Relaxed point defects in Ag2GaO3 (P63/mcm)

Each is one defect in a periodic cell, named by the atoms that it adds and removes. Nearby atoms may have rearranged, and its site needn't be the most stable one. Unless it was free, the lattice is the bulk crystal's, which may come from another functional.

One O vacancy (Ag32Ga16O47, net moment 2 μB), relaxed in r2SCAN:
95
Lattice="-10.6333 0 0 5.3167 -9.2087 0 0 0 12.4575" pbc="T T T"
Ga -5.288 -6.179 0.022
Ga 0.069 -6.104 0.017
Ga -5.248 -3.104 0.017
Ga 0.028 -3.03 0.022
Ag -5.309 0 0.041
Ag -7.928 -4.63 0.052
Ag -2.612 -4.579 0.052
Ag -10.492 0 0.114
O -0.971 -7.538 1.046
O -6.288 -1.671 1.046
O -6.247 -7.589 1.06
O -3.614 -6.434 1.098
O 1.739 -6.298 1.053
O -6.001 -4.628 1.06
O -0.685 -4.581 1.06
O -3.578 -2.911 1.053
O -8.931 -2.774 1.098
O -0.931 -1.619 1.06
O -3.399 0 1.052
Ag -9.032 0 3.015
Ag -0.972 -7.641 3.122
Ag 4.381 -7.64 3.126
Ag -3.589 -6.289 3.147
Ag 1.734 -6.212 3.124
Ag -6.123 -4.612 3.13
Ag -0.807 -4.597 3.13
Ag -3.583 -2.996 3.124
Ag -8.906 -2.92 3.147
Ag -6.289 -1.568 3.122
Ag -0.936 -1.568 3.126
Ag -3.506 0 3.121
O -0.985 -7.562 5.197
O 4.333 -7.55 5.197
O -3.643 -6.266 5.21
O 1.674 -6.264 5.199
O -6.083 -4.604 5.202
O -0.766 -4.605 5.202
O -3.643 -2.945 5.199
O 1.674 -2.943 5.21
O -0.984 -1.659 5.197
O -6.302 -1.646 5.197
O -8.734 0 5.205
O -3.438 0 5.197
Ga -2.685 -7.689 6.245
Ga 2.63 -7.676 6.237
Ga -5.343 -6.138 6.246
Ga -0.024 -6.141 6.235
Ag -2.687 -4.603 6.232
Ag 2.63 -4.606 6.232
Ga -5.341 -3.068 6.235
Ga -0.026 -3.071 6.246
Ga -8.002 -1.52 6.245
Ga -2.687 -1.533 6.237
Ag -5.347 0 6.25
Ag -0.021 0 6.234
O -4.39 -7.553 7.282
O 0.929 -7.551 7.279
O -1.729 -6.262 7.257
O 3.587 -6.26 7.271
O -4.597 -4.603 7.285
O 0.72 -4.606 7.285
O -7.045 -2.947 7.257
O -1.73 -2.948 7.271
O -4.387 -1.658 7.279
O 0.926 -1.656 7.282
O -7.251 0 7.319
O -1.937 0 7.264
Ag -7.034 -6.227 9.348
Ag -1.719 -6.16 9.317
Ag -7.036 -3.049 9.317
Ag -1.718 -2.982 9.348
Ag -1.876 0 9.339
Ag -4.41 -7.651 9.359
Ag 0.902 -7.612 9.36
Ag -4.464 -4.625 9.371
Ag 0.853 -4.584 9.371
Ag -9.727 -1.558 9.359
Ag -4.414 -1.597 9.36
Ag -7.195 0 9.438
O -4.29 -7.582 11.442
O 0.944 -7.543 11.437
O -6.936 -6.342 11.407
O -1.61 -6.194 11.386
O -6.927 -3.015 11.386
O -1.619 -2.867 11.407
O -4.372 -1.666 11.437
O -9.607 -1.627 11.442
O -1.977 0 11.388
O -4.503 -4.648 11.458
O 0.813 -4.561 11.458
O -7.34 0 11.62
Ga -2.575 -7.506 12.341
Ga -7.892 -1.703 12.341
Ga 2.7 -7.708 12.418
Ga -2.617 -1.501 12.418
